Relaxed structures: TiAl3

The amount of Hg in TiAl3 was varied, by putting it in place of one Al atom (site 1 of 5) in cells of 32 and 16 atoms. In each cell the atoms and the lattice relaxed.

TiAl3 (I4/mmm), relaxed in r2SCAN+SOC:
{"group": "I4/mmm", "cell": {"a": 3.853, "c": 33.613}, "sites": [["Al", "4c", 0, 0.5, 0], ["Al", "4d", 0, 0.5, 0.25], ["Al", "4e", 0, 0, 0.1874], ["Al", "4e", 0, 0, 0.4377], ["Al", "8g", 0, 0.5, 0.1236], ["Ti", "4e", 0, 0, 0.0584], ["Ti", "4e", 0, 0, 0.3135]]}

TiAl3 (I4/mmm), relaxed in HISS:
{"group": "I4/mmm", "cell": {"a": 3.833, "c": 33.623}, "sites": [["Al", "4c", 0, 0.5, 0], ["Al", "4d", 0, 0.5, 0.25], ["Al", "4e", 0, 0, 0.1873], ["Al", "4e", 0, 0, 0.438], ["Al", "8g", 0, 0.5, 0.1234], ["Ti", "4e", 0, 0, 0.0582], ["Ti", "4e", 0, 0, 0.3137]]}

TiAl3 (I4/mmm), relaxed in HSE06:
{"group": "I4/mmm", "cell": {"a": 3.848, "c": 33.723}, "sites": [["Al", "4c", 0, 0.5, 0], ["Al", "4d", 0, 0.5, 0.25], ["Al", "4e", 0, 0, 0.1874], ["Al", "4e", 0, 0, 0.4379], ["Al", "8g", 0, 0.5, 0.1236], ["Ti", "4e", 0, 0, 0.0582], ["Ti", "4e", 0, 0, 0.3136]]}

Hg substituting for Al (site 1 of 5) in TiAl3 (I4/mmm), 4.17% Hg, relaxed in r2SCAN:
{"group": "C2/m", "cell": {"a": 5.468, "b": 33.816, "c": 5.456, "beta": 90.41}, "sites": [["Al", "2a", 0, 0, 0], ["Al", "2b", 0, 0.5, 0], ["Al", "2d", 0, 0.5, 0.5], ["Al", "4g", 0, 0.1242, 0], ["Al", "4g", 0, 0.25, 0], ["Al", "4g", 0, 0.3756, 0], ["Al", "4h", 0, 0.1243, 0.5], ["Al", "4h", 0, 0.25, 0.5], ["Al", "4h", 0, 0.3757, 0.5], ["Al", "8j", 0.2491, 0.0637, 0.7491], ["Al", "8j", 0.2496, 0.3124, 0.7503], ["Hg", "2c", 0, 0, 0.5], ["Ti", "8j", 0.2433, 0.44, 0.7565], ["Ti", "8j", 0.2494, 0.1869, 0.7495]]}

Hg substituting for Al (site 1 of 5) in TiAl3 (I4/mmm), 4.17% Hg, relaxed in PBEsol:
{"group": "C2/m", "cell": {"a": 5.453, "b": 33.78, "c": 5.442, "beta": 90.41}, "sites": [["Al", "2a", 0, 0, 0], ["Al", "2c", 0, 0, 0.5], ["Al", "2d", 0, 0.5, 0.5], ["Al", "4g", 0, 0.1243, 0], ["Al", "4g", 0, 0.2501, 0], ["Al", "4g", 0, 0.3757, 0], ["Al", "4h", 0, 0.1244, 0.5], ["Al", "4h", 0, 0.25, 0.5], ["Al", "4h", 0, 0.3758, 0.5], ["Al", "8j", 0.2487, 0.4366, 0.2487], ["Al", "8j", 0.2496, 0.1876, 0.2503], ["Hg", "2b", 0, 0.5, 0], ["Ti", "8j", 0.2431, 0.0599, 0.2567], ["Ti", "8j", 0.2494, 0.3131, 0.2495]]}

Hg substituting for Al (site 1 of 5) in TiAl3 (I4/mmm), 4.17% Hg, relaxed in r2SCAN+SOC:
{"group": "C2/m", "cell": {"a": 5.466, "b": 33.806, "c": 5.454, "beta": 90.4}, "sites": [["Al", "2a", 0, 0, 0], ["Al", "2c", 0, 0, 0.5], ["Al", "2d", 0, 0.5, 0.5], ["Al", "4g", 0, 0.1243, 0], ["Al", "4g", 0, 0.25, 0], ["Al", "4g", 0, 0.3757, 0], ["Al", "4h", 0, 0.1243, 0.5], ["Al", "4h", 0, 0.25, 0.5], ["Al", "4h", 0, 0.3758, 0.5], ["Al", "8j", 0.2491, 0.4364, 0.2491], ["Al", "8j", 0.2496, 0.1876, 0.2503], ["Hg", "2b", 0, 0.5, 0], ["Ti", "8j", 0.2434, 0.0599, 0.2564], ["Ti", "8j", 0.2494, 0.3131, 0.2496]]}

Hg substituting for Al (site 1 of 5) in TiAl3 (I4/mmm), 4.17% Hg, relaxed in HISS:
{"group": "C2/m", "cell": {"a": 5.441, "b": 33.805, "c": 5.43, "beta": 90.42}, "sites": [["Al", "2a", 0, 0, 0], ["Al", "2c", 0, 0, 0.5], ["Al", "2d", 0, 0.5, 0.5], ["Al", "4g", 0, 0.124, 0], ["Al", "4g", 0, 0.2501, 0], ["Al", "4g", 0, 0.3759, 0], ["Al", "4h", 0, 0.1241, 0.5], ["Al", "4h", 0, 0.25, 0.5], ["Al", "4h", 0, 0.376, 0.5], ["Al", "8j", 0.2491, 0.4367, 0.249], ["Al", "8j", 0.2496, 0.1875, 0.2503], ["Hg", "2b", 0, 0.5, 0], ["Ti", "8j", 0.2432, 0.0598, 0.2566], ["Ti", "8j", 0.2494, 0.3132, 0.2495]]}

Hg substituting for Al (site 1 of 5) in TiAl3 (I4/mmm), 4.17% Hg, relaxed in HSE06:
{"group": "C2/m", "cell": {"a": 5.461, "b": 33.909, "c": 5.45, "beta": 90.41}, "sites": [["Al", "2a", 0, 0, 0], ["Al", "2c", 0, 0, 0.5], ["Al", "2d", 0, 0.5, 0.5], ["Al", "4g", 0, 0.1241, 0], ["Al", "4g", 0, 0.2501, 0], ["Al", "4g", 0, 0.3758, 0], ["Al", "4h", 0, 0.1241, 0.5], ["Al", "4h", 0, 0.25, 0.5], ["Al", "4h", 0, 0.376, 0.5], ["Al", "8j", 0.249, 0.4367, 0.249], ["Al", "8j", 0.2495, 0.1876, 0.2503], ["Hg", "2b", 0, 0.5, 0], ["Ti", "8j", 0.2431, 0.0598, 0.2567], ["Ti", "8j", 0.2493, 0.3132, 0.2495]]}

Hg substituting for Al (site 1 of 5) in TiAl3 (I4/mmm), 8.33% Hg, relaxed in r2SCAN:
16
Lattice="0 -3.8871 0 -3.8433 0 0 1.9216 -1.9436 -17.0496" pbc="T T T"
Ti -1.922 -1.944 -14.935
Al 0 -3.887 -14.826
Al -1.922 -3.887 -12.78
Al 0 -1.944 -12.776
Ti 0 -3.887 -10.66
Al -1.922 -1.944 -10.64
Al -1.922 -3.887 -8.524
Al 0 -1.944 -8.525
Al 0 -3.887 -6.409
Ti -1.922 -1.944 -6.39
Al -1.922 -3.887 -4.274
Al 0 -1.944 -4.269
Al -1.922 -1.944 -2.224
Ti 0 -3.887 -2.115
Hg 0 -1.944 0
Al -1.922 0 0

Hg substituting for Al (site 1 of 5) in TiAl3 (I4/mmm), 8.33% Hg, relaxed in PBEsol:
16
Lattice="0 -3.8747 0 -3.8323 0 0 1.9162 -1.9374 -17.0323" pbc="T T T"
Ti -1.916 -1.937 -14.919
Al 0 -3.875 -14.829
Al -1.916 -3.875 -12.771
Al 0 -1.937 -12.766
Ti 0 -3.875 -10.65
Al -1.916 -1.937 -10.633
Al -1.916 -3.875 -8.516
Al 0 -1.937 -8.516
Al 0 -3.875 -6.399
Ti -1.916 -1.937 -6.383
Al -1.916 -3.875 -4.266
Al 0 -1.937 -4.262
Al -1.916 -1.937 -2.203
Ti 0 -3.875 -2.113
Hg 0 -1.937 0
Al -1.916 0 0

Hg substituting for Al (site 1 of 5) in TiAl3 (I4/mmm), 8.33% Hg, relaxed in r2SCAN+SOC:
16
Lattice="0 -3.8846 0 -3.8417 0 0 1.9208 -1.9423 -17.0411" pbc="T T T"
Ti -1.921 -1.942 -14.931
Al 0 -3.885 -14.825
Al -1.921 -3.885 -12.777
Al 0 -1.942 -12.773
Ti 0 -3.885 -10.656
Al -1.921 -1.942 -10.637
Al -1.921 -3.885 -8.52
Al 0 -1.942 -8.521
Al 0 -3.885 -6.404
Ti -1.921 -1.942 -6.385
Al -1.921 -3.885 -4.269
Al 0 -1.942 -4.264
Al -1.921 -1.942 -2.217
Ti 0 -3.885 -2.11
Hg 0 -1.942 0
Al -1.921 0 0

Hg substituting for Al (site 1 of 5) in TiAl3 (I4/mmm), 8.33% Hg, relaxed in HISS:
16
Lattice="0 -3.8712 0 -3.8185 0 0 1.9092 -1.9356 -17.0665" pbc="T T T"
Ti -1.909 -1.936 -14.953
Al 0 -3.871 -14.865
Al -1.909 -3.871 -12.806
Al 0 -1.936 -12.796
Ti 0 -3.871 -10.673
Al -1.909 -1.936 -10.657
Al -1.909 -3.871 -8.531
Al 0 -1.936 -8.536
Al 0 -3.871 -6.409
Ti -1.909 -1.936 -6.393
Al -1.909 -3.871 -4.27
Al 0 -1.936 -4.26
Al -1.909 -1.936 -2.201
Ti 0 -3.871 -2.113
Hg 0 -1.936 0
Al -1.909 0 0

Hg substituting for Al (site 1 of 5) in TiAl3 (I4/mmm), 8.33% Hg, relaxed in HSE06:
16
Lattice="0 -3.8842 0 -3.8356 0 0 1.9178 -1.9421 -17.1075" pbc="T T T"
Ti -1.918 -1.942 -14.989
Al 0 -3.884 -14.896
Al -1.918 -3.884 -12.835
Al 0 -1.942 -12.825
Ti 0 -3.884 -10.699
Al -1.918 -1.942 -10.681
Al -1.918 -3.884 -8.551
Al 0 -1.942 -8.556
Al 0 -3.884 -6.427
Ti -1.918 -1.942 -6.409
Al -1.918 -3.884 -4.282
Al 0 -1.942 -4.273
Al -1.918 -1.942 -2.212
Ti 0 -3.884 -2.118
Hg 0 -1.942 0
Al -1.918 0 0
